Relaxed point defects in Li3NbS4 (I41/amd)

Each is one defect in a periodic cell, named by the atoms that it adds and removes. Nearby atoms may have rearranged, and its site needn't be the most stable one. Unless it was free, the lattice is the bulk crystal's, which may come from another functional.

Nb in place of one S atom (Li24Nb9S31, charge +2, atomic moments summing to 0.8 μB), loosely relaxed in r2SCAN+rVV10:
64
Lattice="0 0 -10.2722 -7.251 7.251 -5.1361 7.251 7.251 -5.1361" pbc="T T T"
Li 0.001 12.668 -16.757
Li -3.532 9.129 -16.721
Li 3.534 9.131 -16.723
S -1.753 10.885 -16.744
S 1.755 10.886 -16.741
Nb 0 9.342 -16.598
S 0 9.097 -14.284
Li -1.564 7.272 -14.208
Li 1.563 7.272 -14.205
Li -1.636 11.042 -14.193
Li 1.635 11.041 -14.192
Nb -4.506 7.263 -14.143
Nb 4.5 7.263 -14.146
S -3.352 9.187 -14.14
S 3.35 9.19 -14.142
S 0 12.909 -13.935
S -5.682 7.502 -12.134
S 5.682 7.504 -12.139
Nb 0.003 2.131 -11.55
S -1.802 10.899 -11.63
S 1.804 10.898 -11.628
Nb 0.001 12.31 -11.644
Li -3.544 5.381 -11.5
Li 0.001 5.393 -11.457
Li 3.55 5.383 -11.5
S -1.783 7.267 -11.494
S 1.785 7.267 -11.494
Li -3.637 9.109 -11.508
Li 0 9.086 -11.548
Li 3.637 9.108 -11.508
S -1.787 3.556 -11.373
S 1.79 3.557 -11.377
Nb -2.043 7.28 -9.193
Nb 2.044 7.276 -9.194
S 0.005 12.466 -9.172
Nb 0.001 0.342 -9.065
S -3.615 5.555 -8.995
S 3.614 5.554 -8.992
S -3.564 9.043 -8.962
S 3.567 9.041 -8.963
Li -1.856 10.857 -9.041
Li 1.862 10.857 -9.039
Li -1.948 3.766 -8.937
Li 1.951 3.761 -8.94
S 0.001 5.618 -8.911
S 0.002 8.936 -8.912
Li -5.384 7.317 -8.826
Li 5.385 7.316 -8.815
S -1.753 3.715 -6.495
S 1.752 3.714 -6.499
S -1.683 7.269 -6.54
S 1.685 7.269 -6.539
Li -3.546 5.416 -6.45
Li 3.544 5.414 -6.447
Nb 0.001 5.257 -6.265
Li -0.001 2.037 -6.069
S -5.599 7.286 -6.023
S 5.601 7.285 -6.023
S 0.001 5.43 -3.949
Li -1.667 3.497 -3.82
Li 1.668 3.496 -3.823
S -3.376 5.295 -3.818
S 3.379 5.293 -3.816
S 0 1.689 -3.651

Nb in place of one S atom (Li24Nb9S31, charge +4, atomic moments summing to 0.7 μB), loosely relaxed in r2SCAN+rVV10:
64
Lattice="0 0 -10.2722 -7.251 7.251 -5.1361 7.251 7.251 -5.1361" pbc="T T T"
S 0.119 13.122 -19.409
Li 3.435 9.126 -16.703
S 1.66 10.809 -16.687
S -1.864 10.795 -16.574
Li -0.09 12.549 -16.521
Nb -0.095 9.261 -16.42
Li -1.738 7.19 -14.15
Li 1.841 7.282 -14.172
Li 1.79 10.899 -14.176
S 3.725 5.471 -14.102
S -4.356 8.903 -14.123
S -0.03 9.016 -14.123
S 3.757 9.083 -14.143
Li -1.732 10.96 -14.027
S 0.001 12.783 -13.975
Nb 5.122 7.265 -13.903
Nb -5.044 6.77 -13.434
S 5.576 7.317 -11.674
Nb 0.146 12.368 -11.731
S -2.084 3.838 -11.569
Li 3.669 9.021 -11.558
S 1.799 10.83 -11.565
Li 3.695 5.547 -11.497
S 1.76 7.241 -11.493
S -1.883 7.373 -11.468
Li -0.114 5.556 -11.448
Li -0.06 9.12 -11.443
Li -3.643 9.177 -11.353
S -1.769 11.111 -11.431
S 1.396 3.202 -11.259
S -5.517 7.167 -11.291
Li -3.651 5.525 -11.197
Nb 0.801 0.97 -10.245
Nb 2.022 7.262 -9.204
Li -1.881 3.852 -9.051
Li 5.346 7.243 -9.123
Nb -2.01 7.369 -9.144
S 3.586 5.514 -8.982
S 3.563 9.017 -8.97
Li 1.784 3.974 -8.884
S -3.513 5.587 -8.864
S -0.004 5.653 -8.899
Li -5.34 7.327 -8.909
S -3.561 9.097 -8.857
Li 1.809 10.73 -8.933
Li -1.768 10.813 -8.878
S -0.003 8.958 -8.839
S -1.627 3.714 -6.637
Li 0.078 1.955 -6.501
S 1.822 3.734 -6.454
S -5.258 6.934 -6.526
S 1.696 7.268 -6.493
Li -3.43 5.303 -6.386
Li 3.549 5.511 -6.431
S -1.676 7.254 -6.448
Li -3.531 8.967 -6.375
Nb 0.089 5.293 -6.206
S 5.826 7.591 -6.168
Li -1.868 3.596 -4.304
S -0.054 1.799 -4.116
Li 1.855 3.619 -3.964
S 0.02 5.388 -3.885
S -3.481 5.282 -3.786
Nb -0.552 2.374 -1.987

Nb in place of one S atom (Li24Nb9S31, charge +6, atomic moments summing to 0.8 μB), loosely relaxed in r2SCAN+rVV10:
64
Lattice="0 0 -10.2722 -7.251 7.251 -5.1361 7.251 7.251 -5.1361" pbc="T T T"
S 0.002 12.656 -19.097
S -1.758 10.732 -16.571
S 1.764 10.735 -16.57
Li 0.002 12.515 -16.611
Nb 0.003 9.242 -16.381
S -3.716 5.366 -14.054
S 3.719 5.367 -14.05
Nb -5.101 7.171 -14.124
Nb 5.106 7.17 -14.122
S -3.643 8.923 -14.082
S 0.004 8.949 -14.092
S 3.651 8.922 -14.083
Li -1.85 10.647 -14.084
Li 1.856 10.646 -14.083
S 0.004 5.363 -14.045
Li -1.834 7.156 -14.049
Li 1.839 7.157 -14.049
S -5.525 7.239 -11.639
S 5.53 7.237 -11.638
S -1.733 10.948 -11.569
S 1.737 10.952 -11.573
Nb 0.008 1.986 -11.476
S -1.768 3.44 -11.525
S 1.773 3.442 -11.526
S -1.772 7.19 -11.461
S 1.778 7.192 -11.461
Li 0.003 9.085 -11.457
Li 0.001 5.291 -11.402
Li -3.603 5.367 -11.437
Li 3.611 5.367 -11.433
Li -3.571 9.023 -11.43
Li 3.578 9.025 -11.432
Nb 0.001 12.387 -11.094
Nb -1.991 7.203 -9.198
Nb 1.996 7.207 -9.2
Li -2.231 3.631 -9.131
Li 2.236 3.631 -9.124
S 0.002 1.434 -9.028
Li -5.152 7.282 -8.991
Li 5.158 7.281 -8.987
S -3.607 5.482 -8.925
S 3.61 5.484 -8.921
S 0.003 5.566 -8.861
S -3.482 8.987 -8.903
S 3.49 8.989 -8.906
Li -1.764 10.699 -8.893
Li 1.77 10.7 -8.893
S 0.004 8.809 -8.734
Li 0 3.499 -8.091
S -1.617 3.493 -6.413
S 1.621 3.491 -6.415
Li -3.64 5.341 -6.417
Li 3.647 5.342 -6.416
S -1.728 7.121 -6.4
S 1.732 7.121 -6.4
Li -3.595 8.995 -6.417
Li 3.602 8.997 -6.419
S -5.619 7.097 -6.308
S 5.624 7.099 -6.308
Nb 0.002 1.618 -6.001
Nb 0.003 5.53 -6.028
Li -1.93 3.549 -3.817
Li 1.936 3.544 -3.82
S 0.003 1.47 -3.7

Nb in place of one S atom (Li24Nb9S31, charge -2, atomic moments summing to 2.4 μB), loosely relaxed in r2SCAN+rVV10:
64
Lattice="0 0 -10.2722 -7.251 7.251 -5.1361 7.251 7.251 -5.1361" pbc="T T T"
Li 3.539 9.24 -16.727
S 1.626 10.807 -16.659
Li -3.703 9.139 -16.554
S -1.825 10.745 -16.626
Li -0.056 12.635 -16.604
Nb -0.092 9.095 -16.483
Nb -5.67 6.977 -14.329
Li -2.042 7.119 -14.162
Li 1.871 7.151 -14.228
S -0.02 8.883 -14.184
Li -1.408 10.919 -14.172
Li 1.672 10.99 -14.193
S -3.874 8.803 -14.085
S 3.627 8.966 -14.144
S -0.007 12.841 -14.054
Nb 5.158 7.219 -13.998
S -5.767 7.541 -11.849
Li -3.651 5.339 -11.666
S 5.434 7.225 -11.693
S -1.766 10.93 -11.741
Li 3.681 5.476 -11.582
S 1.705 7.26 -11.587
Li -3.664 9.003 -11.591
Li 3.697 9.056 -11.641
S 1.8 10.935 -11.632
Nb 0.099 12.521 -11.647
S -1.825 7.247 -11.545
Li -0.068 9.176 -11.548
S -1.817 3.494 -11.41
Li -0.105 5.248 -11.414
Nb -0.064 1.766 -11.156
S 1.546 3.469 -10.654
Nb -2.069 7.287 -9.252
Nb 1.989 7.415 -9.316
Li -1.886 10.808 -9.154
Li -2.114 3.672 -9.118
S 3.728 5.866 -9.054
Li -5.516 7.364 -9.142
S 3.491 9.194 -9.076
S -0.213 12.613 -9.09
S -3.617 5.548 -9.001
S -0.009 5.808 -8.964
S -3.58 9.055 -8.964
S -0.059 8.996 -8.911
Li 1.778 10.944 -8.898
Li 3.068 3.785 -8.819
Li 5.551 7.479 -8.783
Nb 0.882 2.177 -8.456
S -1.135 3.328 -7.004
S 1.952 3.86 -6.72
S -1.791 7.205 -6.553
S 1.752 7.342 -6.588
S -5.542 7.249 -6.485
Nb 0.105 5.436 -6.366
Li 3.774 5.44 -6.439
Li -3.69 5.483 -6.351
S 5.483 7.213 -6.283
Li -0.238 1.573 -5.702
Li 1.79 3.56 -4.199
S -0.014 5.385 -4.048
S -3.726 5.388 -3.884
S 3.645 5.391 -3.859
Li -1.8 3.596 -3.569
S 0.094 1.949 -3.466

Nb in place of one Li atom (Li23Nb9S32, charge +4), loosely relaxed in r2SCAN+rVV10:
64
Lattice="0 0 -10.2722 -7.251 7.251 -5.1361 7.251 7.251 -5.1361" pbc="T T T"
S 0.01 12.898 -19.353
S -1.737 10.718 -16.702
S 1.818 10.762 -16.718
Li 0.013 12.575 -16.721
Nb 0.078 9.266 -16.493
Li 1.883 7.27 -14.193
S 0.051 8.98 -14.204
S 3.677 5.41 -14.102
S -3.665 5.517 -14.13
Li -1.825 7.338 -14.146
S 3.73 8.966 -14.129
S -3.778 9.132 -14.121
Li -1.643 10.875 -14.129
Li 1.811 10.876 -14.127
S 0.05 12.773 -14.053
Nb 5.141 7.135 -13.903
Nb -5.234 7.153 -13.911
Nb 0.076 12.489 -11.763
Li -0.028 5.405 -11.608
S 5.501 7.214 -11.627
S -5.499 7.278 -11.638
Li 3.632 9.01 -11.602
Li -3.55 9.069 -11.598
S -1.736 11.033 -11.557
S -1.779 3.529 -11.536
S 1.745 3.551 -11.468
Li 3.702 5.433 -11.521
Li -3.618 5.494 -11.519
S 1.753 7.225 -11.481
S -1.75 7.287 -11.492
Li 0.013 9.178 -11.536
S 1.818 10.992 -11.535
Nb -2.112 7.367 -9.215
Nb 2.018 7.354 -9.208
S 0.04 1.821 -9.02
Li -1.954 3.625 -8.991
Nb 1.59 3.628 -8.993
S 0.039 5.432 -8.963
S 3.468 5.371 -8.997
S -3.522 5.538 -8.992
Li 5.427 7.167 -8.972
S 3.586 8.988 -8.991
S -3.576 9.093 -9.015
Li -1.689 10.876 -8.994
Li 1.727 10.879 -8.991
Li -5.37 7.233 -8.926
S 0.011 8.856 -8.903
S -1.666 7.219 -6.573
S 1.667 7.176 -6.568
S 1.742 3.702 -6.518
Li -3.642 5.547 -6.451
Li -0.03 1.846 -6.377
S -1.78 3.722 -6.446
Li 3.627 5.462 -6.441
Li -3.625 9.041 -6.403
Li 3.611 8.957 -6.397
S -5.584 7.326 -6.278
S 5.584 7.282 -6.276
Nb -0.138 5.311 -6.158
Li -1.816 3.628 -3.854
Li 1.833 3.626 -3.852
S 0.016 5.459 -3.892
S 0.015 1.794 -3.818
Nb -0.136 1.941 -1.55

Nb in place of one Li atom (Li23Nb9S32, charge +3, atomic moments summing to 0.8 μB), loosely relaxed in r2SCAN+rVV10:
64
Lattice="0 0 -10.2722 -7.251 7.251 -5.1361 7.251 7.251 -5.1361" pbc="T T T"
S 0.008 12.895 -19.35
S -1.738 10.735 -16.691
S 1.807 10.76 -16.715
Li 0.016 12.569 -16.724
Nb 0.057 9.25 -16.481
Li 1.846 7.232 -14.201
Li -1.781 7.28 -14.161
S 0.047 8.994 -14.191
S -3.67 5.511 -14.145
S 3.716 8.96 -14.132
S -3.761 9.113 -14.113
Li -1.661 10.875 -14.127
Li 1.804 10.886 -14.137
S 0.031 12.777 -14.048
Nb 5.146 7.142 -13.912
Nb -5.215 7.175 -13.913
Nb 0.062 12.494 -11.754
Li -0.039 5.402 -11.697
S 5.493 7.204 -11.628
S -5.497 7.253 -11.633
Li -3.553 9.034 -11.576
Li 3.624 8.994 -11.607
S -1.794 3.527 -11.546
S 1.742 3.548 -11.459
Li 3.686 5.418 -11.511
Li -3.606 5.496 -11.534
S 1.752 7.221 -11.478
S -1.748 7.293 -11.471
Li 0.01 9.17 -11.533
S -1.74 11.027 -11.549
S 1.812 10.999 -11.536
Nb -2.115 7.35 -9.181
Nb 1.992 7.387 -9.202
S 0.055 1.819 -9.026
Li -1.938 3.618 -9.017
S 3.454 5.39 -8.975
S -3.54 5.528 -8.999
Li 5.418 7.182 -8.957
S 3.587 9.004 -9
S -3.577 9.088 -8.99
Li -1.696 10.883 -8.979
Li 1.731 10.893 -8.98
Nb 1.611 3.653 -8.905
S 0.005 5.478 -8.928
Li -5.374 7.237 -8.921
S 0.008 8.892 -8.909
S -1.665 7.245 -6.565
S 1.683 7.2 -6.573
S -1.793 3.684 -6.475
Li -3.626 5.566 -6.455
Li -0.028 1.814 -6.388
S 1.808 3.661 -6.445
Li 3.645 5.494 -6.435
Li -3.604 9.019 -6.393
Li 3.601 8.954 -6.404
Nb -0.086 5.208 -6.308
S -5.586 7.314 -6.281
S 5.593 7.288 -6.272
S 0.001 5.474 -3.978
Li -1.763 3.674 -3.874
S 0.019 1.788 -3.814
Li 1.763 3.686 -3.808
S 3.681 5.408 -3.831
Nb -0.095 1.987 -1.547
